Relaxed structures from a DFT study of interstitial H in amorphous Sn-Zn oxide (Sn:Zn = 1:2)

They can include metastable forms and reference structures, such as a clean host or a free molecule. Learned potentials proposed many of the starting structures, and made any amorphous part.

A periodic cell (HO88Sn22Zn44, charge -1), relaxed in r2SCAN:
155
Lattice="12.6214 0 0 0 12.6214 0 0 0 12.6214" pbc="T T T"
Sn 7.526 2.326 0.162
O 3.461 2.962 0.206
Zn 8.204 5.674 0.187
Zn 11.877 2.089 0.336
H 5.209 4.645 0.488
O 1.143 5.397 0.517
Zn 1.638 3.538 0.593
O 11.652 6.934 0.576
Zn 10.813 8.702 0.738
Sn 4.901 8.829 0.665
Zn 10.054 0.065 0.852
Zn 5.261 0.384 0.865
O 3.234 9.836 0.895
O 11.08 3.715 0.979
O 9.286 10.943 0.974
O 8.165 4.043 1.082
O 7.575 7.171 1.15
Zn 1.459 9.063 1.231
O 4.438 6.973 1.285
Zn 0.322 11.658 1.417
O 8.96 1.581 1.456
Zn 2.584 6.369 1.526
Zn 12.033 5.316 1.61
O 11.721 0.552 1.728
O 6.048 2.163 1.703
O 12.312 9.766 1.772
Sn 4.663 3.658 1.907
O 0.928 2.759 2.253
Sn 9.628 3.352 2.34
O 3.027 4.762 2.412
O 10.064 8.435 2.518
O 5.771 8.964 2.477
O 4.729 12.245 2.495
O 1.766 7.722 2.624
Zn 8.806 7.051 2.761
Zn 9.062 10.992 2.836
O 1.416 12.507 2.826
O 5.881 4.938 2.944
Sn 5.692 6.939 2.903
Zn 7.024 1.428 3.246
O 9.924 5.354 3.161
Zn 3.288 0.578 3.266
Zn 5.104 10.59 3.331
Sn 12.567 1.307 3.415
O 7.698 12.159 3.425
O 3.735 2.531 3.501
O 0.185 5.211 3.467
Sn 11.574 9.164 3.631
O 10.891 2.462 3.746
Sn 1.877 3.808 3.723
O 8.231 3.019 3.849
O 7.352 6.896 4.049
O 10.481 10.738 4.054
O 3.301 10.097 4.166
O 4.255 7.082 4.316
Zn 1.53 11.224 4.327
Zn 7.089 4.511 4.427
Sn 2.532 8.299 4.369
O 0.706 9.464 4.546
Sn 11.292 5.711 4.589
O 1.087 2.297 4.778
O 11.088 7.668 5.033
O 12.485 0.064 5.137
O 6.23 1.223 5.106
Zn 9.526 2.167 5.102
O 5.808 10.754 5.158
O 2.846 12.557 5.174
Zn 4.618 2.31 5.402
O 2.281 4.774 5.393
Sn 7.215 12.121 5.362
O 5.458 4.135 5.559
Zn 3.982 5.618 5.581
O 9.184 0.307 5.728
Zn 10.821 11.746 5.662
Zn 4.012 11.11 5.837
Zn 7.426 7.335 5.91
Sn 1.476 0.97 6.318
O 7.779 5.33 6.273
O 2.655 7.897 6.283
O 11.05 5.02 6.362
O 8.746 8.748 6.364
O 3.131 2.222 6.754
O 9.515 2.789 6.939
O 11.225 10.315 6.928
Zn 1.72 3.772 6.967
Sn 10.608 8.399 7.1
O 6.29 8.147 7.306
O 7.557 11.483 7.254
O 0.487 2.329 7.424
Sn 6.159 4.517 7.43
Zn 4.348 8.416 7.373
Sn 9.372 4.736 7.526
O 4.471 5.617 7.532
O 3.867 10.302 7.53
Zn 8.915 0.913 7.553
O 12.336 7.603 7.645
O 1.415 12.025 7.551
Zn 1.504 8.351 7.777
Sn 7.631 9.544 7.913
Zn 11.361 2.48 8.015
O 5.791 2.729 8.128
O 9.7 6.657 8.18
Zn 12.493 10.973 8.193
O 1.456 5.117 8.301
Zn 4.058 1.956 8.461
Zn 12.236 5.817 8.521
O 10.567 0.838 8.72
O 4.457 0.093 8.842
O 7.75 4.468 8.773
O 3.21 7.726 8.846
Zn 6.329 12.259 8.827
O 9.473 9.075 8.924
Sn 2.874 11.392 8.905
O 10.86 4.186 8.95
O 1.357 9.864 9.048
O 7.787 0.965 9.145
Sn 3.131 5.742 9.151
O 6.646 10.397 9.391
Zn 7.045 2.733 9.647
O 3.421 2.931 10.043
O 11.76 11.045 10.043
O 1.845 0.195 10.113
O 4.807 5.363 10.193
O 11.664 6.764 10.221
Sn 9.591 7.251 10.165
Sn 9.497 0.707 10.373
Zn 10.074 10.251 10.426
Zn 5.954 6.763 10.533
Zn 9.894 4.01 10.603
O 7.583 7.617 10.556
Zn 5.406 9.833 10.604
O 3.534 10.358 10.566
Zn 2.868 8.354 10.686
O 2.098 6.32 10.79
Zn 0.51 9.963 10.865
O 8.815 11.575 10.859
Zn 0.059 0.013 10.952
O 8.972 2.466 11.188
Sn 2.701 1.597 11.312
O 9.322 5.629 11.308
O 6.395 3.159 11.382
Zn 4.628 3.891 11.443
O 4.755 8.111 11.381
Sn 0.361 6.657 11.724
O 9.793 8.703 11.681
O 11.016 0.706 11.751
O 0.888 2.193 11.919
O 1.182 8.507 11.928
Zn 2.884 11.244 12.232
O 3.785 0.273 12.271
Zn 7.881 8.53 12.34
O 0.927 11.352 12.272
O 6.875 0.452 12.405
O 6.441 9.9 12.425
Zn 7.737 11.393 12.492

A periodic cell (HO88Sn22Zn44, charge -1), relaxed in HSE06:
155
Lattice="12.6214 0 0 0 12.6214 0 0 0 12.6214" pbc="T T T"
Sn 7.522 2.337 0.176
O 3.48 2.946 0.207
Zn 8.215 5.662 0.18
Zn 11.889 2.087 0.351
H 5.219 4.645 0.52
O 1.162 5.398 0.49
Zn 1.667 3.537 0.604
O 11.677 6.917 0.569
Zn 10.826 8.665 0.741
Sn 4.909 8.817 0.664
Zn 10.048 0.084 0.849
Zn 5.246 0.41 0.864
O 3.248 9.817 0.875
O 11.08 3.709 0.998
O 9.265 10.973 0.988
O 8.175 4.041 1.089
O 7.594 7.167 1.135
Zn 1.462 9.058 1.228
O 4.46 6.968 1.285
Zn 0.306 11.655 1.422
O 8.957 1.598 1.455
Zn 2.599 6.361 1.535
Zn 12.062 5.298 1.603
O 11.718 0.553 1.738
O 6.052 2.177 1.715
O 12.316 9.759 1.783
Sn 4.667 3.662 1.91
O 0.921 2.762 2.26
Sn 9.63 3.351 2.346
O 3.011 4.735 2.397
O 10.086 8.413 2.522
O 5.759 8.956 2.473
O 4.723 12.252 2.491
O 1.793 7.723 2.622
Zn 8.796 7.053 2.754
Zn 9.054 10.992 2.846
O 1.401 12.511 2.829
Sn 5.678 6.943 2.916
O 5.855 4.948 2.968
O 9.917 5.349 3.171
Zn 3.277 0.576 3.265
Zn 7.027 1.428 3.256
Zn 5.098 10.595 3.326
Sn 12.565 1.307 3.416
O 3.732 2.536 3.496
O 0.179 5.211 3.478
O 7.708 12.167 3.455
Sn 11.572 9.163 3.63
O 10.887 2.446 3.737
Sn 1.877 3.797 3.722
O 8.238 3.022 3.848
O 7.337 6.915 4.041
O 10.476 10.718 4.059
O 3.294 10.096 4.162
O 4.241 7.083 4.311
Zn 1.524 11.224 4.324
Zn 7.085 4.506 4.429
Sn 2.532 8.308 4.362
O 0.704 9.457 4.523
Sn 11.283 5.727 4.574
O 1.092 2.287 4.767
O 11.107 7.673 5.03
O 12.474 0.075 5.134
O 6.234 1.224 5.122
Zn 9.529 2.162 5.101
O 5.801 10.782 5.149
O 2.825 12.556 5.174
Zn 4.611 2.314 5.398
O 2.294 4.752 5.381
Sn 7.209 12.131 5.372
O 5.464 4.129 5.573
Zn 3.983 5.615 5.584
Zn 10.813 11.737 5.659
O 9.174 0.308 5.751
Zn 4.008 11.119 5.829
Zn 7.432 7.338 5.908
Sn 1.468 0.97 6.311
O 11.015 5.042 6.333
O 7.77 5.337 6.282
O 2.648 7.902 6.264
O 8.762 8.736 6.378
O 3.125 2.203 6.755
O 9.519 2.81 6.932
O 11.226 10.306 6.935
Zn 1.73 3.763 6.966
Sn 10.612 8.4 7.107
O 7.543 11.458 7.241
O 6.296 8.173 7.291
O 0.479 2.328 7.397
Sn 6.164 4.512 7.429
Zn 4.349 8.437 7.362
Sn 9.373 4.75 7.517
O 4.494 5.621 7.538
O 3.834 10.31 7.517
Zn 8.923 0.955 7.563
O 1.412 12.051 7.564
O 12.329 7.609 7.652
Zn 1.505 8.364 7.761
Sn 7.64 9.54 7.907
Zn 11.364 2.496 8.015
O 5.782 2.749 8.15
O 9.707 6.658 8.191
Zn 12.492 10.982 8.199
O 1.479 5.115 8.3
Zn 4.062 1.934 8.459
Zn 12.249 5.826 8.536
O 10.56 0.868 8.742
O 4.459 0.07 8.834
O 7.755 4.462 8.751
O 3.219 7.733 8.831
Zn 6.339 12.24 8.824
O 10.855 4.198 8.936
O 9.463 9.069 8.922
Sn 2.869 11.395 8.901
O 1.36 9.874 9.04
O 7.789 0.962 9.148
Sn 3.137 5.767 9.137
O 6.657 10.376 9.386
Zn 7.05 2.735 9.654
O 11.754 11.038 10.047
O 1.847 0.177 10.129
O 3.42 2.879 10.053
O 4.774 5.365 10.203
O 11.668 6.76 10.235
Sn 9.595 7.247 10.166
Sn 9.492 0.718 10.381
Zn 10.059 10.251 10.424
Zn 5.94 6.758 10.543
O 3.535 10.358 10.549
Zn 9.886 4.011 10.588
O 7.591 7.584 10.557
Zn 5.409 9.84 10.61
Zn 2.874 8.356 10.678
O 2.082 6.344 10.754
Zn 0.521 9.968 10.858
O 8.824 11.595 10.871
Zn 0.048 12.62 10.96
O 8.964 2.466 11.188
Sn 2.691 1.578 11.323
O 9.336 5.63 11.3
O 6.414 3.183 11.396
Zn 4.621 3.851 11.413
O 4.759 8.114 11.386
O 11.01 0.721 11.749
Sn 0.373 6.662 11.719
O 9.802 8.693 11.674
O 0.901 2.192 11.935
O 1.178 8.505 11.925
Zn 2.882 11.231 12.22
O 3.771 0.265 12.275
Zn 7.883 8.517 12.326
O 0.925 11.345 12.28
O 6.875 0.473 12.42
O 6.44 9.889 12.429
Zn 7.723 11.403 12.493

A periodic cell (HO88Sn22Zn44, charge -1), relaxed in r2SCAN:
155
Lattice="12.6214 0 0 0 12.6214 0 0 0 12.6214" pbc="T T T"
Sn 7.489 2.385 0.203
Zn 11.931 2.052 0.328
Zn 8.215 5.736 0.293
O 3.79 3.435 0.351
O 11.655 6.665 0.515
Sn 5.067 8.941 0.527
Zn 1.851 3.531 0.634
O 1.294 5.383 0.55
Zn 8.353 8.877 0.63
Zn 5.241 0.169 0.726
Zn 11.069 8.462 0.678
Zn 9.942 12.564 0.722
O 3.238 9.714 0.842
O 8.874 10.824 1.011
O 11.134 3.626 1.068
O 8.259 4.05 1.101
O 4.616 7 1.136
Zn 1.507 8.973 1.201
O 8.948 1.511 1.391
Zn 0.288 11.594 1.362
Zn 2.805 6.331 1.485
O 7.689 7.097 1.468
Zn 12.187 5.163 1.632
O 11.642 0.446 1.688
O 12.328 9.671 1.72
O 6.073 2.193 1.774
O 1 2.74 2.246
Sn 4.656 3.562 2.167
Sn 9.634 3.247 2.362
O 10.068 8.344 2.409
O 5.874 9.033 2.398
O 4.794 12.328 2.514
O 3.116 4.812 2.625
O 1.822 7.618 2.564
O 5.965 4.941 2.766
Sn 5.833 6.988 2.789
O 1.385 12.458 2.771
Zn 8.964 11.045 2.874
Zn 8.935 6.903 2.996
Zn 3.248 0.503 3.24
Zn 6.887 1.345 3.335
O 9.941 5.22 3.32
Zn 5.115 10.609 3.265
Sn 12.548 1.248 3.357
O 0.218 5.173 3.518
O 3.696 2.455 3.615
Sn 11.535 9.12 3.585
O 7.657 12.169 3.556
O 10.855 2.329 3.756
Sn 1.846 3.8 3.785
O 8.193 2.955 3.852
O 10.435 10.697 3.985
O 7.337 6.808 4.149
O 3.273 10.111 4.075
O 4.338 7.089 4.209
Sn 2.588 8.279 4.266
Zn 1.454 11.189 4.318
Zn 7.127 4.545 4.387
O 0.688 9.395 4.457
Sn 11.343 5.663 4.667
O 1.004 2.274 4.767
O 10.991 7.628 4.98
O 12.463 0.001 5.075
Zn 9.454 2.083 5.107
O 5.748 10.703 5.117
O 2.777 12.533 5.146
O 6.194 1.149 5.244
Zn 4.618 2.27 5.487
O 5.494 4.109 5.509
O 2.317 4.726 5.459
Zn 4.011 5.632 5.492
Sn 7.164 12.02 5.493
Zn 10.778 11.719 5.608
O 9.139 0.232 5.814
Zn 3.969 11.095 5.768
Zn 7.334 7.373 5.968
O 2.669 7.907 6.191
Sn 1.422 0.962 6.289
O 7.79 5.325 6.306
O 11.141 4.967 6.442
O 8.675 8.693 6.555
O 3.107 2.166 6.791
O 11.233 10.275 6.815
O 9.514 2.776 6.92
Zn 1.726 3.755 7.034
Sn 10.589 8.394 7.116
O 6.168 8.189 7.298
Zn 4.284 8.473 7.3
O 0.47 2.319 7.429
Sn 6.175 4.509 7.412
O 7.434 11.328 7.363
Sn 9.381 4.728 7.532
O 4.468 5.591 7.463
O 3.841 10.367 7.506
O 1.32 12.008 7.491
Zn 8.892 0.943 7.591
O 12.341 7.572 7.556
Zn 1.476 8.337 7.683
Zn 11.347 2.483 8.033
O 5.775 2.757 8.193
O 9.819 6.633 8.184
Sn 7.587 9.333 8.233
Zn 12.393 10.943 8.159
O 1.452 5.114 8.348
Zn 4.082 1.909 8.459
Zn 12.186 5.817 8.485
O 10.557 0.831 8.734
O 7.769 4.431 8.772
O 3.153 7.77 8.788
Sn 2.755 11.393 8.839
Zn 6.319 12.23 8.824
O 1.274 9.846 8.939
O 4.41 0.066 8.983
O 10.8 4.148 8.991
O 9.691 9.134 8.989
Sn 3.162 5.796 9.088
O 7.77 0.975 9.187
Zn 7.036 2.776 9.73
O 7.607 7.762 9.704
O 6.758 10.487 9.665
O 1.702 0.242 9.988
O 11.75 11.005 10.03
O 3.463 2.919 10.076
O 4.869 5.499 10.123
Sn 9.593 7.339 10.142
O 11.665 6.676 10.244
Zn 5.984 7.028 10.269
Sn 9.495 0.801 10.391
Zn 9.71 4.153 10.573
Zn 5.184 10.196 10.579
Zn 10.079 10.27 10.566
O 3.285 10.424 10.555
Zn 2.883 8.339 10.689
O 2.203 6.315 10.8
Zn 0.55 9.913 10.803
Zn 12.605 12.552 10.902
Sn 2.604 1.546 11.169
O 8.939 2.537 11.193
O 9.046 5.771 11.246
O 4.814 8.293 11.212
O 8.985 11.696 11.151
Zn 4.659 3.99 11.318
O 6.466 3.433 11.465
O 11.057 0.766 11.727
Sn 0.43 6.536 11.694
O 9.836 8.671 11.768
O 1.102 8.441 11.908
O 0.983 2.348 11.966
O 6.788 0.619 12.245
O 0.91 11.33 12.221
Zn 2.889 11.249 12.345
Zn 7.433 11.405 12.267
H 6.941 8.799 12.425
O 3.493 0.446 12.502
O 5.59 10.821 12.475

A periodic cell (HO88Sn22Zn44, charge -1), relaxed in HSE06:
155
Lattice="12.6214 0 0 0 12.6214 0 0 0 12.6214" pbc="T T T"
Sn 7.486 2.395 0.22
Zn 11.92 2.045 0.33
Zn 8.215 5.729 0.29
O 3.799 3.445 0.376
O 1.302 5.38 0.528
O 11.681 6.669 0.524
Sn 5.056 8.947 0.538
Zn 1.86 3.524 0.638
Zn 8.35 8.872 0.603
Zn 5.227 0.164 0.714
Zn 11.07 8.454 0.689
O 3.236 9.715 0.836
Zn 9.942 12.593 0.766
O 8.892 10.842 1.008
O 11.133 3.622 1.078
O 8.269 4.051 1.103
O 4.62 7.014 1.147
Zn 1.505 8.969 1.202
O 8.942 1.534 1.411
Zn 0.282 11.597 1.374
Zn 2.808 6.321 1.499
O 7.689 7.103 1.455
Zn 12.202 5.153 1.629
O 11.651 0.459 1.706
O 12.33 9.672 1.733
O 6.083 2.22 1.791
Sn 4.656 3.566 2.179
O 1.001 2.749 2.259
Sn 9.64 3.256 2.369
O 10.08 8.352 2.421
O 5.872 9.033 2.392
O 4.788 12.332 2.506
O 3.11 4.801 2.633
O 1.841 7.624 2.571
O 5.949 4.953 2.766
Sn 5.831 6.995 2.787
O 1.379 12.47 2.778
Zn 8.957 11.01 2.882
Zn 8.933 6.91 2.983
Zn 3.249 0.508 3.243
Zn 6.912 1.349 3.335
O 9.952 5.232 3.31
Zn 5.12 10.619 3.269
Sn 12.555 1.258 3.364
O 0.217 5.17 3.53
O 3.702 2.463 3.615
Sn 11.544 9.122 3.588
O 7.681 12.166 3.573
O 10.864 2.332 3.748
Sn 1.844 3.801 3.789
O 8.213 2.973 3.855
O 10.441 10.683 3.987
O 7.333 6.81 4.135
O 3.278 10.109 4.077
O 4.34 7.095 4.199
Sn 2.599 8.287 4.259
Zn 1.457 11.195 4.316
Zn 7.122 4.549 4.379
O 0.695 9.396 4.44
Sn 11.34 5.676 4.655
O 1.019 2.27 4.762
O 11.024 7.632 4.974
O 12.46 0.018 5.074
Zn 9.472 2.091 5.111
O 5.754 10.74 5.115
O 2.768 12.536 5.147
O 6.211 1.154 5.248
Zn 4.622 2.276 5.486
O 5.502 4.113 5.516
O 2.327 4.712 5.455
Zn 4.008 5.641 5.501
Sn 7.175 12.035 5.495
Zn 10.778 11.711 5.604
O 9.144 0.242 5.828
Zn 3.974 11.107 5.764
Zn 7.349 7.365 5.96
O 2.668 7.894 6.17
Sn 1.422 0.963 6.284
O 7.789 5.327 6.315
O 11.108 4.984 6.414
O 8.694 8.674 6.563
O 3.106 2.151 6.793
O 11.232 10.265 6.824
O 9.525 2.791 6.922
Zn 1.734 3.746 7.035
Sn 10.595 8.392 7.131
O 6.176 8.201 7.27
Zn 4.287 8.48 7.29
O 7.449 11.31 7.339
O 0.464 2.314 7.41
Sn 6.182 4.506 7.404
Sn 9.385 4.734 7.528
O 4.492 5.592 7.477
O 3.801 10.359 7.486
O 1.322 12.026 7.497
Zn 8.911 0.969 7.602
O 12.335 7.574 7.57
Zn 1.481 8.337 7.667
Zn 11.352 2.492 8.049
O 5.76 2.777 8.2
O 9.823 6.629 8.192
Sn 7.586 9.316 8.215
Zn 12.399 10.944 8.161
O 1.476 5.106 8.352
Zn 4.082 1.896 8.464
Zn 12.195 5.824 8.511
O 10.546 0.86 8.778
O 7.771 4.421 8.751
O 3.163 7.767 8.775
Sn 2.751 11.388 8.827
Zn 6.327 12.21 8.798
O 1.279 9.848 8.928
O 4.402 0.042 8.953
O 10.797 4.161 8.986
O 9.683 9.115 8.985
Sn 3.168 5.807 9.085
O 7.761 0.976 9.182
O 6.714 10.453 9.606
Zn 7.031 2.777 9.728
O 7.603 7.749 9.687
O 1.684 0.219 9.993
O 11.745 10.987 10.032
O 3.459 2.876 10.098
O 4.839 5.503 10.146
Sn 9.585 7.333 10.137
O 11.659 6.668 10.266
Zn 5.976 7.03 10.282
Sn 9.461 0.793 10.407
O 3.279 10.421 10.538
Zn 9.699 4.149 10.566
Zn 5.183 10.189 10.597
Zn 10.067 10.261 10.556
Zn 2.888 8.335 10.681
O 2.176 6.337 10.77
Zn 0.567 9.921 10.798
Zn 12.571 12.535 10.911
O 8.932 11.673 11.079
Sn 2.573 1.519 11.162
O 8.932 2.529 11.201
O 9.04 5.774 11.236
O 4.812 8.293 11.234
Zn 4.653 3.965 11.321
O 6.466 3.419 11.473
O 11.014 0.741 11.748
Sn 0.433 6.548 11.698
O 9.838 8.657 11.763
O 1.097 8.443 11.909
O 0.982 2.333 11.977
O 0.899 11.334 12.23
O 6.806 0.626 12.285
Zn 2.877 11.241 12.327
Zn 7.442 11.414 12.29
H 6.93 8.816 12.403
O 3.489 0.439 12.473
O 5.593 10.814 12.478

A periodic cell (HO88Sn22Zn44, charge -1), relaxed in r2SCAN:
155
Lattice="12.6214 0 0 0 12.6214 0 0 0 12.6214" pbc="T T T"
Sn 7.476 2.321 0.143
Zn 8.262 5.656 0.191
Zn 11.897 2.132 0.272
O 3.716 3.461 0.391
O 1.093 5.391 0.64
O 11.637 6.964 0.59
Zn 1.757 3.575 0.675
Sn 4.908 8.731 0.677
Zn 10.765 8.707 0.74
Zn 10.073 0.078 0.818
Zn 5.216 0.4 0.848
O 3.241 9.763 0.862
O 11.071 3.705 0.976
O 9.281 10.966 0.951
O 8.119 4.019 1.074
O 7.547 7.162 1.088
Zn 1.429 9.025 1.204
O 4.432 6.845 1.278
O 8.906 1.531 1.426
Zn 0.286 11.612 1.415
Zn 2.588 6.26 1.595
O 11.751 0.564 1.672
O 6.015 2.153 1.715
Zn 11.887 5.368 1.669
O 12.28 9.724 1.784
Sn 4.544 3.499 2.227
O 0.91 2.821 2.289
Sn 9.613 3.297 2.284
O 4.674 12.127 2.392
O 9.964 8.443 2.517
O 5.691 8.857 2.526
O 1.754 7.696 2.597
O 2.967 4.742 2.736
Zn 8.677 7.062 2.722
Zn 9.07 10.97 2.814
O 1.402 12.474 2.81
O 5.837 4.864 2.897
O 9.786 5.341 3.044
Sn 5.545 6.862 2.997
Zn 3.281 0.457 3.259
Zn 7.034 1.386 3.253
Zn 5.109 10.547 3.318
Sn 12.589 1.291 3.384
O 7.668 12.094 3.408
O 3.826 2.311 3.643
O 12.466 5.279 3.572
Sn 11.506 9.099 3.637
O 10.889 2.405 3.692
O 8.249 2.945 3.81
Sn 1.454 4.026 3.838
O 10.491 10.731 4.033
O 7.237 6.766 4.096
O 3.255 10.138 4.154
Zn 7.399 4.618 4.347
Sn 2.447 8.376 4.319
O 4.092 7.042 4.361
Zn 1.419 11.253 4.387
O 0.647 9.446 4.541
O 1.038 2.305 4.797
Sn 10.845 5.663 4.753
H 5.104 4.568 4.954
O 12.52 0.021 5.116
O 6.278 1.141 5.14
Zn 9.552 2.087 5.058
O 10.976 7.669 5.066
O 5.79 10.705 5.138
O 2.844 12.536 5.176
Sn 7.238 12.036 5.361
Zn 4.667 2.162 5.476
O 5.71 4.01 5.463
O 1.983 4.841 5.526
Zn 10.831 11.727 5.65
O 9.181 0.24 5.721
O 8.831 5.431 5.729
Zn 4.007 11.094 5.821
Zn 3.314 6.115 5.934
Zn 7.532 7.122 6.048
Sn 1.515 0.973 6.319
O 2.608 7.962 6.276
O 8.693 8.701 6.393
O 11.404 4.981 6.5
O 3.17 2.203 6.763
O 9.702 2.7 6.873
O 11.211 10.319 6.928
Zn 1.683 3.765 7.098
Sn 10.582 8.404 7.107
O 7.514 11.441 7.266
O 6.26 8.118 7.359
Zn 8.946 0.939 7.532
O 0.581 2.233 7.54
Sn 9.597 4.646 7.497
Sn 6.042 4.87 7.52
O 4.003 5.262 7.495
Zn 4.374 8.5 7.51
O 1.441 11.977 7.511
O 3.92 10.357 7.559
O 12.331 7.67 7.666
Zn 1.474 8.357 7.835
Sn 7.603 9.514 7.942
Zn 11.45 2.415 8.11
O 5.795 2.991 8.141
O 9.788 6.636 8.19
Zn 12.504 10.948 8.178
Zn 4.161 2.046 8.436
O 1.347 5.061 8.473
Zn 12.185 5.826 8.465
O 10.573 0.774 8.736
Zn 6.321 12.258 8.842
O 4.435 0.169 8.939
O 8.198 4.309 8.898
O 3.172 7.689 8.864
O 9.449 9.077 8.921
Sn 2.874 11.41 8.916
O 10.988 4.116 8.999
O 7.768 0.988 9.099
O 1.4 9.88 9.077
Sn 3.037 5.691 9.243
O 6.625 10.402 9.421
Zn 7.082 2.804 9.579
O 11.74 10.942 10.028
O 1.718 0.17 10.062
O 3.405 2.961 10.066
O 4.851 5.38 10.091
O 11.726 6.821 10.229
Sn 9.642 7.235 10.166
Sn 9.466 0.731 10.364
Zn 9.621 4.04 10.399
Zn 10.007 10.257 10.416
Zn 5.98 6.791 10.457
O 7.613 7.616 10.509
O 3.546 10.434 10.616
Zn 2.88 8.354 10.727
Zn 5.407 9.881 10.677
Zn 0.492 9.89 10.864
O 8.79 11.609 10.885
Zn 12.587 12.498 10.936
O 2.176 6.268 10.95
Sn 2.582 1.565 11.159
O 8.941 2.432 11.239
O 6.424 3.27 11.366
Zn 4.65 3.899 11.356
O 9.417 5.651 11.356
O 4.77 8.1 11.368
O 11.039 0.731 11.715
O 9.782 8.715 11.673
Sn 0.359 6.607 11.767
O 1.192 8.467 11.919
O 0.983 2.352 11.985
O 6.775 0.457 12.349
Zn 7.879 8.516 12.297
O 0.924 11.308 12.271
Zn 2.897 11.277 12.317
O 3.566 0.457 12.43
O 6.429 9.881 12.481
Zn 7.703 11.42 12.518

A periodic cell (HO88Sn22Zn44, charge -1), relaxed in HSE06:
155
Lattice="12.6214 0 0 0 12.6214 0 0 0 12.6214" pbc="T T T"
Sn 7.48 2.331 0.152
Zn 8.282 5.642 0.185
Zn 11.902 2.132 0.284
O 3.734 3.469 0.414
O 1.113 5.389 0.612
O 11.663 6.946 0.581
Zn 1.777 3.569 0.684
Sn 4.914 8.721 0.677
Zn 10.779 8.67 0.744
Zn 10.069 0.095 0.814
Zn 5.206 0.431 0.849
O 3.254 9.745 0.844
O 11.063 3.7 0.994
O 9.262 10.993 0.967
O 8.128 4.017 1.085
O 7.572 7.155 1.074
Zn 1.431 9.017 1.2
O 4.443 6.847 1.288
O 8.909 1.55 1.423
Zn 0.275 11.609 1.417
Zn 2.595 6.248 1.613
O 11.75 0.563 1.679
O 6.021 2.172 1.722
Zn 11.915 5.349 1.654
O 12.283 9.718 1.794
Sn 4.546 3.504 2.239
O 0.89 2.827 2.292
Sn 9.613 3.294 2.295
O 4.673 12.127 2.381
O 9.993 8.409 2.523
O 5.689 8.848 2.518
O 1.769 7.697 2.598
O 2.946 4.715 2.743
Zn 8.666 7.062 2.721
Zn 9.062 10.99 2.824
O 1.391 12.479 2.809
O 5.809 4.875 2.917
Sn 5.53 6.867 3.01
O 9.766 5.327 3.078
Zn 3.279 0.448 3.258
Zn 7.026 1.399 3.271
Zn 5.108 10.548 3.312
Sn 12.588 1.287 3.38
O 7.677 12.115 3.44
O 3.852 2.299 3.633
O 12.453 5.276 3.574
Sn 11.503 9.1 3.637
O 10.888 2.386 3.684
O 8.257 2.947 3.815
Sn 1.427 4.024 3.838
O 10.48 10.712 4.038
O 7.22 6.774 4.092
O 3.249 10.135 4.149
Sn 2.442 8.385 4.311
Zn 7.418 4.626 4.359
O 4.076 7.051 4.351
Zn 1.408 11.258 4.385
O 0.643 9.442 4.519
O 1.051 2.292 4.777
Sn 10.84 5.683 4.75
H 5.131 4.565 4.925
O 12.513 0.028 5.109
Zn 9.56 2.078 5.059
O 10.986 7.676 5.07
O 5.788 10.731 5.127
O 6.281 1.145 5.166
O 2.828 12.532 5.175
Sn 7.233 12.048 5.375
Zn 4.663 2.173 5.473
O 5.713 4.015 5.462
O 1.97 4.822 5.517
Zn 10.824 11.716 5.649
O 9.173 0.24 5.746
O 8.826 5.45 5.744
Zn 4.006 11.096 5.811
Zn 3.284 6.11 5.919
Zn 7.539 7.129 6.047
Sn 1.513 0.973 6.308
O 2.587 7.957 6.251
O 8.709 8.698 6.409
O 11.386 4.993 6.48
O 3.165 2.188 6.768
O 9.709 2.722 6.864
O 11.214 10.31 6.934
Zn 1.688 3.756 7.102
Sn 10.585 8.404 7.118
O 7.5 11.416 7.255
O 6.272 8.133 7.356
Zn 8.951 0.981 7.543
O 0.569 2.228 7.507
Sn 9.602 4.661 7.494
Sn 6.029 4.871 7.51
O 4.003 5.29 7.488
Zn 4.383 8.511 7.509
O 3.888 10.353 7.543
O 1.441 11.999 7.517
O 12.324 7.676 7.675
Zn 1.472 8.37 7.815
Sn 7.613 9.509 7.941
Zn 11.449 2.43 8.103
O 5.778 3.011 8.155
O 9.8 6.642 8.204
Zn 12.502 10.96 8.183
Zn 4.162 2.029 8.442
O 1.364 5.056 8.478
Zn 12.194 5.829 8.482
O 10.562 0.805 8.758
Zn 6.329 12.241 8.837
O 4.432 0.144 8.92
O 8.221 4.297 8.887
O 3.176 7.7 8.851
O 9.44 9.072 8.922
Sn 2.87 11.407 8.905
O 10.996 4.132 8.984
O 7.764 0.987 9.103
O 1.4 9.891 9.063
Sn 3.04 5.718 9.226
O 6.627 10.382 9.413
Zn 7.082 2.815 9.58
O 11.736 10.939 10.031
O 1.715 0.152 10.066
O 3.412 2.909 10.09
O 4.82 5.381 10.1
O 11.729 6.819 10.245
Sn 9.649 7.232 10.17
Sn 9.455 0.742 10.37
Zn 9.623 4.042 10.385
Zn 9.999 10.257 10.417
Zn 5.974 6.782 10.46
O 7.624 7.584 10.511
O 3.546 10.43 10.597
Zn 2.89 8.351 10.725
Zn 5.41 9.882 10.684
O 2.164 6.291 10.918
Zn 0.509 9.899 10.854
O 8.799 11.624 10.893
Zn 12.57 12.489 10.945
Sn 2.566 1.536 11.161
O 8.934 2.434 11.238
O 9.434 5.651 11.347
O 6.434 3.278 11.38
Zn 4.647 3.878 11.352
O 4.777 8.097 11.376
O 11.029 0.744 11.714
O 9.792 8.706 11.669
Sn 0.372 6.614 11.761
O 1.189 8.469 11.915
O 0.997 2.338 12.001
Zn 7.88 8.502 12.285
O 0.924 11.307 12.275
Zn 2.897 11.263 12.304
O 3.566 0.447 12.415
O 6.783 0.475 12.369
O 6.428 9.869 12.483
Zn 7.693 11.426 12.518
